Relaxed structures: amorphous Ge22As13Se55S10

A learned potential made each cell by melting and quenching, and DFT then relaxed it at 0 K.

A cell of the glass, with its volume free (As12Ge22S10Se54), relaxed in r2SCAN+rVV10:
98
Lattice="14.2994 0 0 0 14.2994 0 0 0 14.2994" pbc="T T T"
Se 0.032 1.073 0.069
Ge 13.663 13.12 0.389
Se 10.262 9.022 0.534
As 1.665 10.321 0.867
Se 11.393 12.732 1.061
As 12.255 7.939 1.387
S 6.661 1.615 1.574
Se 13.837 4.703 1.603
Se 3.973 10.108 1.554
Ge 4.602 4.468 1.779
S 3.12 6.165 1.824
Se 3 2.649 1.919
Se 1.071 12.427 1.902
Se 10.835 2.255 2.316
Ge 1.736 4.561 2.519
Se 7.067 8.069 2.482
Ge 9.427 8.291 2.628
Se 1.007 8.85 2.691
Ge 11.217 14.262 2.842
Se 7.735 3.18 2.881
Se 10.985 6.533 2.916
Se 13.112 9.609 2.943
As 8.77 11.608 3.135
Se 5.885 4.418 3.739
Se 13.293 0.348 3.934
As 12.597 2.667 3.902
Se 9.955 9.867 4.334
Se 6.64 11.597 4.3
Se 9.51 13.537 4.348
Ge 6.435 9.239 4.452
S 8.986 5.126 4.551
Se 4.124 8.716 4.835
Se 1.594 4.835 4.898
Se 3.089 12.978 4.935
As 1.715 2.519 5.622
As 1.858 11.04 5.636
Se 4.086 1.893 5.655
Se 13.817 11.753 5.838
Ge 11.725 2.791 6.259
Se 7.334 8.278 6.452
Ge 8.7 4.64 6.595
Ge 5.103 7.538 6.642
Se 4.652 5.227 6.662
As 13.054 9.626 6.662
Se 12.631 4.951 6.83
Se 0.696 8.139 6.848
As 3.135 0.068 6.922
Se 9.514 2.439 7.096
Se 13.022 1.125 7.406
Se 6.636 4.888 7.889
Se 1.932 2.978 7.963
Se 10.204 10.381 7.955
Se 2.47 11.367 7.955
As 5.159 13.556 8.284
Se 9.465 6.084 8.364
Se 6.154 1.418 8.557
Ge 1.923 9.171 8.568
Se 4.348 8.544 8.841
As 13.985 2.71 8.919
S 9.356 13.769 8.899
As 11.52 5.029 8.984
As 12.381 10.219 9.04
Se 13.066 12.536 9.142
Se 1.189 5.634 9.617
Se 12.06 7.301 9.715
S 7.078 10.997 9.677
Ge 9.215 11.676 9.671
Ge 7.881 0.728 10.058
Se 3.721 13.555 10.259
Se 4.742 4.675 10.407
S 0.814 9.334 10.479
Se 0.622 1.188 10.573
Ge 4.944 6.996 10.713
Ge 14.21 7.253 10.723
Se 8.656 2.906 10.787
Se 7.124 7.613 11.311
Ge 12.212 12.708 11.334
Ge 2.698 5.283 11.447
Ge 6.596 9.931 11.583
Se 10.308 11.314 11.744
Se 4.269 10.305 11.821
S 7.363 13.776 11.847
S 11.456 0.428 11.919
Ge 5.181 14.171 12.019
S 3.326 7.288 12.221
Ge 13.331 1.589 12.278
Se 12.494 3.836 12.347
Se 4.865 2.154 12.396
Se 13.922 11.812 12.737
Se 8.817 2.657 13.096
Se 2.036 3.803 13.133
Se 14.204 7.195 13.095
Ge 14.264 4.863 13.557
Se 7.302 10.711 13.719
Ge 6.583 2.732 13.945
Ge 4.954 11.117 13.944
Se 4.345 13.378 14.086
S 5.865 4.836 14.289

A cell of the glass, with its volume free (As14Ge22S10Se56), relaxed in r2SCAN+rVV10:
102
Lattice="14.5227 0 0 0 14.5227 0 0 0 14.5227" pbc="T T T"
As 2.615 5.432 0.414
Se 0.931 13.942 0.397
Ge 13.132 13.829 0.791
Se 4.406 14.46 0.93
As 14.34 10.226 1.202
As 10.299 1.211 1.388
Se 13.438 5.349 1.474
S 6.422 7.517 1.521
Se 10.114 6.768 1.606
Ge 8.471 8.438 1.836
Se 5.841 11.068 1.891
Se 12.638 11.775 1.884
As 5.944 1.51 1.951
Se 3.968 2.909 2.209
Se 12.583 1.038 2.279
Se 6.924 5.541 2.423
Se 3.095 6.41 2.638
Se 9.236 2.733 2.929
Se 2.699 10.739 3.225
Ge 4.79 4.86 3.31
As 4.496 12.398 3.405
Se 0.549 3.204 3.566
As 0.205 5.528 3.556
Se 1.422 14.226 3.653
Se 8.614 9.608 3.868
As 6.183 9.722 3.927
Se 5.961 0.838 4.325
As 0.912 11.883 4.362
Ge 8.262 1.224 4.53
Se 9.593 13.808 4.895
Se 12.497 5.539 5.12
Se 14.217 8.917 5.29
Se 5.868 11.674 5.295
Se 12.374 1.781 5.499
Se 5.09 4.308 5.626
Se 2.992 7.647 5.553
Se 2.22 0.567 5.683
Ge 1.873 2.991 5.678
Se 12.638 12.336 6.124
Ge 10.413 0.873 6.472
S 8.664 2.274 6.494
Se 1.493 5.773 6.472
Ge 13.918 6.913 6.53
Se 1.929 11.837 6.546
Ge 4.75 6.457 6.609
Se 6.901 7.43 6.551
Se 10.731 8.84 6.747
Ge 12.751 10.062 6.786
As 12.383 3.73 6.877
Se 0.102 3.605 7.577
Ge 14.438 12.337 7.721
Se 8.037 10.7 7.946
S 4.529 9.908 8.028
Ge 6.517 8.955 8.34
Se 7.044 14.128 8.392
Se 3.185 1.479 8.54
Se 11.039 0.183 8.622
As 2.876 8.461 8.615
Se 13.278 6.829 8.827
Ge 11.089 7.746 8.818
Se 4.08 6.347 8.898
Se 13.778 10.356 8.908
S 9.489 6.203 8.997
Se 14.312 14.224 9.123
As 6.988 12.044 9.669
Ge 8.949 14.445 9.727
S 3.155 12.39 9.799
Ge 2.035 14.343 9.835
Ge 2.896 2.626 10.613
Se 6.629 8.256 10.617
Ge 8.818 7.406 10.785
Se 10.605 9.011 10.767
Se 12.523 2.789 10.93
S 8.877 12.536 10.855
S 4.978 3.316 11.027
Se 1.656 4.641 10.978
Se 2.832 8.781 11.052
Se 9.06 1.772 11.182
Ge 2.321 11.052 11.426
S 2.015 0.923 11.784
Se 5.608 14.46 11.915
S 0.233 11.659 11.968
Ge 14.189 4.027 12.093
S 13.165 6.005 12.483
Ge 7.463 1.094 12.785
Se 8.664 6.163 12.783
Ge 12.289 1.912 13.133
As 4.647 3.341 13.275
Se 11.908 14.087 13.262
Se 3.267 11.22 13.627
Se 4.643 5.7 13.715
Se 6.969 3.168 13.865
As 10.254 7.663 13.865
Se 14.393 2.648 13.996
As 5.845 13.145 13.965
Se 12.99 9.085 14.088
Ge 0.996 11.729 14.102
Se 10.521 3.022 14.323
Ge 14.014 6.955 14.34
Se 1.75 7.583 14.292
Se 8.956 9.672 14.402
Se 8.041 14.03 14.48

A cell of the glass, with its volume free (As12Ge22S10Se54), relaxed in r2SCAN+rVV10:
98
Lattice="14.5494 0 0 0 14.5494 0 0 0 14.5494" pbc="T T T"
As 9.031 6.588 0.034
Se 12.909 14.131 0.333
Se 0.962 5.54 0.479
As 10.895 9.707 0.828
Se 4.411 11.484 0.811
As 2.064 11.074 1.246
Se 13.23 10.153 1.364
As 4.312 5.823 1.466
Se 4.353 8.216 1.663
Se 14.431 2.106 1.886
Ge 14.225 4.438 2.142
Se 11.925 5.041 2.086
Se 9.657 12.189 2.135
Se 6.703 14.548 2.096
Se 3.05 0.078 2.509
As 1.225 13.118 2.48
Ge 4.824 13.11 2.495
Se 6.516 5.467 2.714
As 6.03 2.944 2.855
Se 10.35 8.748 2.943
As 10.431 14.298 3.015
Se 12.649 13.714 3.771
Ge 13.498 1.374 3.992
Se 9.879 10.818 4.09
Se 7.899 2.557 4.299
Ge 7.377 0.247 4.394
Ge 12.271 4.641 4.395
Se 0.082 5.025 4.438
Se 4.188 2.919 4.458
Se 5.491 12.035 4.507
Se 1.263 11.935 4.572
Se 6.905 8.484 4.735
Ge 5.809 6.414 4.84
S 11.797 2.506 4.913
Se 3.459 6.417 5.067
Se 9.42 13.91 5.187
Se 0.82 1.299 5.45
Se 10.773 6.114 5.469
Se 5.585 14.022 5.77
Se 3.682 9.977 6.223
Ge 0.654 13.6 6.182
S 6.758 5.128 6.368
Ge 5.121 3.612 6.528
Ge 5.904 9.301 6.752
Se 12.965 13.247 6.924
Se 9.329 9.309 7.034
As 3.153 7.794 7.114
Se 7.576 10.815 7.567
Ge 11.617 6.252 7.691
Se 2.484 13.608 7.719
Se 6.103 1.939 7.886
Se 3.372 4.255 8.017
Se 13.489 4.854 7.966
S 12.466 8.304 8.143
Se 5.222 7.646 8.326
S 0.322 10.583 8.741
Se 9.703 5.671 8.939
Ge 10.739 9.466 8.947
Ge 13.262 12.131 8.955
S 11.122 11.65 9.354
Se 5.943 13.343 9.368
Ge 4.484 2.735 9.481
As 4.915 11.213 9.534
Ge 1.552 12.327 9.483
As 12.595 4.083 10.117
As 0.31 3.098 10.545
Se 3.035 1.222 10.581
Se 14.361 13.508 10.588
S 8.014 0.829 11.095
Ge 10.363 6.546 11.065
Se 9.991 8.892 11.099
Se 3.144 11.72 11.067
As 6.378 9.958 11.166
S 5.564 3.478 11.299
Se 1.69 4.949 11.335
Se 11.572 0.69 11.366
Se 12.662 6.031 11.477
Ge 6.622 13.736 11.596
Ge 4.371 1.949 12.427
Se 7.492 11.672 12.434
Se 8.856 5.386 12.503
Se 4.452 9.262 12.506
Se 10.779 2.516 12.623
S 11.926 11.598 12.728
Se 14.448 2.243 12.791
Ge 8.635 1.569 13.146
Ge 11.331 13.728 13.184
Se 5.128 14.432 13.314
Ge 1.526 3.831 13.412
Se 1.22 11.945 13.692
S 5.199 5.824 13.961
Se 7.858 8.697 14.137
S 3.377 2.868 14.236
Ge 5.586 8.039 14.164
Se 9.191 13.989 14.189
Se 11.236 7.527 14.292
Ge 13.474 11.888 14.334
Se 7.321 2.972 14.354

A cell of the glass, with its volume free (As14Ge22S10Se56), relaxed in r2SCAN+rVV10:
102
Lattice="14.4545 0 0 0 14.4545 0 0 0 14.4545" pbc="T T T"
As 5.675 2.447 0.03
Ge 10.996 10.197 0.014
Se 8.999 3.83 0.325
Se 6.423 10.574 0.568
As 0.765 13.882 0.585
As 6.501 6.152 0.875
Se 7.851 14.267 0.858
Se 2.519 9.621 1.251
Se 3.995 13.312 1.332
As 10.193 0.166 1.409
Ge 4.378 10.989 1.707
Se 1.39 5.508 1.947
Se 10.388 9.193 2.017
Se 0.425 1.307 2.099
Se 5.921 2.923 2.382
Se 2.654 1.83 2.67
Se 11.56 12.927 2.746
Ge 7.382 1.092 2.802
Se 12.291 4.503 3.015
Se 9.648 1.539 3.317
S 8.003 11.825 3.253
Ge 10.119 11.186 3.355
As 2.729 4.165 3.524
As 2.378 9.527 3.694
Se 0.573 11.373 3.657
Ge 14.322 5.534 3.755
Se 3.9 6.989 3.86
Se 4.418 10.794 4.048
Se 7.412 8.476 4.123
Se 6.286 0.057 4.6
S 14.196 7.633 4.579
Ge 11.188 5.032 5.035
S 1.031 4.16 5.056
Se 10.547 7.305 5.149
As 8.204 13.133 5.125
Ge 5.734 7.156 5.228
S 9.375 3.824 5.412
Se 6.153 4.783 5.545
Se 10.404 10.568 5.654
Se 2.86 13.649 5.698
As 14.224 0.72 5.807
Ge 1.029 12.14 5.787
Se 12.053 1.743 5.961
Ge 8.121 9.775 6.002
Ge 12.655 7.335 6.212
Se 6.913 11.735 6.596
S 13.664 13.151 6.626
Se 12.774 5.042 6.864
S 1.681 10.398 7.043
Se 5.519 8.214 7.368
As 9.309 4.382 7.605
Se 0.865 1.844 7.705
Se 6.868 4.675 7.749
Ge 2.521 0.146 7.816
Se 3.518 4.776 7.825
Se 7.811 8.339 7.876
Se 12.454 8.923 7.991
Ge 11.139 1.27 8.109
Se 1.431 7.363 8.131
Se 10.402 13.496 8.107
Se 4.743 0.948 8.189
S 9.122 2.247 8.353
Se 4.683 11.409 8.931
As 1.588 5.185 9.128
As 2.311 11.029 9.144
Ge 4.071 2.919 9.23
Ge 14.024 7.956 9.461
Se 1.517 13.252 9.491
Se 12.65 2.008 9.793
Ge 10.047 13.081 10.429
Se 13.117 6.053 10.623
Se 2.221 2.501 10.718
Se 8.481 11.508 10.728
Se 12.388 12.455 10.816
Se 5.602 3.769 10.865
S 0.169 9.492 10.991
Se 9.574 4.301 11.116
Ge 4.99 11.252 11.282
Ge 10.971 2.383 11.406
Se 2.472 6.154 11.371
S 6.088 9.302 11.403
Se 9.591 0.518 11.91
Ge 3.553 4.004 12.03
Se 5.795 13.299 12.179
As 0.196 5.478 12.412
Se 10.994 8.756 12.554
Se 3.016 11.042 12.62
Ge 13.34 8.934 12.72
Ge 12.266 12.66 13.11
Se 2.011 0.314 13.172
As 10.446 5.049 13.247
Se 12.204 3.357 13.253
Ge 3.76 13.183 13.423
Ge 6.097 8.752 13.562
As 6.971 4.419 13.656
S 10.191 12.182 13.889
Se 14.37 7.224 14.021
Se 8.07 7.452 13.953
Se 13.102 0.186 14.075
Se 4.562 7.068 14.164
Se 3.508 3.622 14.355
Se 13.441 10.771 14.352

A cell of the glass, with its volume free (As12Ge22S10Se54), relaxed in r2SCAN+rVV10:
98
Lattice="14.2119 0 0 0 14.2119 0 0 0 14.2119" pbc="T T T"
Ge 7.06 12.875 0.044
Se 0.79 5.471 0.145
Ge 1.414 9.482 0.059
Se 6.821 3.343 0.172
Se 11.303 13.263 0.323
S 12.452 2.741 0.357
As 4.647 8.284 0.804
Se 13.669 10.199 1.204
Se 9.303 5.424 1.287
As 11.347 6.665 1.352
Se 2.366 7.994 1.628
As 10.463 9.107 1.732
Ge 7.028 10.427 1.876
Se 5.701 6.464 2
Se 9.619 1.49 2.133
Se 3.954 4.888 2.162
Se 1.758 2.745 2.293
Se 7.822 12.638 2.288
S 8.345 8.668 2.369
As 3.735 1.43 2.547
Se 5.003 9.982 2.848
Ge 9.688 3.743 2.948
S 13.244 0.864 3.191
Ge 11.116 0.497 3.736
S 11.694 4.386 3.727
Se 2.684 13.753 3.732
Se 11.27 12.348 3.773
As 13.665 12.915 3.765
Se 0.334 6.39 3.909
Se 7.806 4.178 4.398
Se 4.536 2.446 4.716
S 0.412 9.975 4.707
As 7.042 1.934 4.767
Se 3.669 7.547 5.306
Ge 13.835 7.991 5.49
As 1.955 5.823 5.64
Se 5.595 13.011 5.646
Ge 11.985 3.305 5.664
Ge 3.712 0.245 5.752
Se 0.143 2.899 5.846
Se 11.475 8.119 5.791
Se 10.65 1.369 5.905
Se 8.959 12.783 6.068
Se 13.977 13.322 6.148
Ge 0.611 11.163 6.6
As 6.256 6.23 6.819
Se 2.981 11.311 6.798
As 11.678 10.291 6.864
Se 7.859 8.091 7.098
Se 7.039 1.981 7.181
Ge 7.133 13.802 7.227
Se 0.731 7.063 7.346
Se 11.448 4.818 7.39
S 4.345 7.298 7.396
Ge 3.01 1.037 8.092
Se 3.716 3.331 8.075
Ge 0.179 2.986 8.209
Se 13.6 10.078 8.31
Ge 9.61 12.315 8.299
Se 10.078 10.032 8.67
Se 7.052 5.174 8.884
S 11.465 13.423 8.87
Se 0.879 0.857 9.062
Se 12.2 3.354 9.075
Se 1.892 4.378 9.141
Ge 3.369 11.894 9.071
Ge 8.297 7.155 9.206
Se 7.626 13.004 9.415
Se 4.505 13.972 9.409
Se 10.613 6.976 9.796
Se 4.442 10.165 10.278
S 1.496 12.041 10.259
Se 6.334 2.393 10.957
Se 7.515 8.546 11.012
As 11.177 13.123 11.107
Se 12.289 1.007 11.404
Ge 2.479 10.509 11.584
Se 12.912 11.43 11.559
Se 9.405 3.977 11.724
Ge 10.045 6.233 11.974
Se 1.035 8.691 12.05
As 7.036 4.426 12.168
S 8.157 7.284 12.714
Se 4.304 6.554 12.837
Se 3.393 2.839 12.953
S 8.377 0.039 13.081
Ge 6.6 1.406 13.066
As 14.014 3.638 13.153
Se 12.001 6.657 13.251
Ge 12.792 0.684 13.714
Se 10.227 9.881 13.695
Se 6.771 10.615 13.69
Se 2.956 11.217 13.784
Ge 12.199 11.17 13.778
Se 5.009 14.049 13.867
Se 0.839 14.13 13.927
Ge 1.491 2.174 14.135
Ge 3.183 4.978 14.052

A cell of the glass, with its volume free (As14Ge22S10Se56), relaxed in r2SCAN+rVV10:
102
Lattice="14.5444 0 0 0 14.5444 0 0 0 14.5444" pbc="T T T"
S 3.626 0.052 0.156
Se 5.195 6.082 0.211
Ge 12.454 1.605 1.007
As 7.065 4.697 1.036
Se 2.613 8.411 1.044
Se 3.596 3.6 1.219
As 2.346 1.548 1.328
Se 8.731 6.49 1.426
As 7.393 8.713 1.434
As 2.624 10.849 1.381
S 13.399 8.116 1.487
Se 10.695 10.843 1.515
Se 5.014 11.323 1.571
Ge 11.848 12.91 1.737
Se 6.928 1.015 1.832
Se 14.068 12 1.899
Se 10.525 2.651 1.997
Ge 12.781 10.052 2.403
Se 13.992 0.967 2.696
Se 0.509 4.687 2.843
Se 5.978 7.952 3.183
Ge 4.685 3.174 3.296
Se 5.233 0.858 3.413
Se 6.626 4.544 3.407
Ge 5.085 10.129 3.643
Ge 2.358 6.139 3.661
Se 10.822 13.629 3.738
Se 11.831 6.264 3.832
Se 11.311 2.976 4.19
Ge 12.289 0.827 4.358
Se 2.88 9.801 4.464
Ge 13.951 5.558 4.711
Se 2.246 13.839 4.717
Se 12.816 9.744 4.801
Se 3.104 3.626 5.056
As 0.03 13.028 5.343
Se 0.933 7.188 5.397
Se 9.251 8.507 5.391
As 10.67 10.516 5.478
Se 6.105 11.077 5.547
Ge 10.679 6.647 5.831
Se 9.058 4.931 6.088
Se 13.421 0.374 6.351
S 6.344 2.538 6.403
Ge 3.809 10.931 6.365
Se 13.712 3.906 6.475
Se 5.357 6.239 6.71
Ge 4.671 3.97 6.834
As 3.064 13.264 6.925
Ge 7.535 5.949 7.625
S 11.974 7.094 7.607
Se 0.884 12.552 7.582
Se 9.599 1.65 7.795
As 11.012 9.916 7.923
Se 3.235 9.271 7.987
Ge 7.454 2.49 8.347
Ge 13.277 5.366 8.284
Se 8.232 8.099 8.387
Se 1.907 2.083 8.492
S 12.817 11.094 8.656
Se 3.403 3.882 8.829
Se 9.387 11.517 8.848
Se 0.727 6.322 9.221
Se 6.089 11.448 9.364
Se 7.393 4.546 9.534
Se 6.15 0.924 9.55
As 9.444 0.175 9.695
Ge 3.887 10.635 9.787
S 11.665 14.385 9.798
Ge 11.378 12.183 9.981
Se 12.319 4.072 10.057
Se 2.256 12.317 10.261
Se 7.506 7.731 10.634
Ge 1.92 1.072 10.673
As 10.831 5.776 10.87
Se 12.119 7.839 10.859
Se 0.814 9.563 11.038
Se 14.493 0.032 11.076
Ge 6.441 9.851 11.068
Se 3.701 14.005 11.053
Ge 14.415 7.391 11.171
Se 9.36 1.798 11.513
S 4.328 9.399 11.606
Ge 7.079 1.286 11.714
As 9.75 9.733 11.924
Se 2.177 2.78 12.34
Se 11.305 11.577 12.292
Se 7.741 10.791 12.806
Se 5.839 2.854 12.978
S 6.721 14.032 13.01
Se 10.902 5.073 13.213
As 0.203 10.586 13.166
Se 0.443 6.413 13.265
As 9.098 6.68 13.471
As 0.888 1.338 13.731
Se 2.318 11.614 13.662
S 10.283 8.565 13.829
Se 13.6 2.919 13.992
Se 6.204 8.054 14.008
Ge 5.636 0.909 14.358
Ge 0.495 8.464 14.499
S 11.678 14.282 14.538
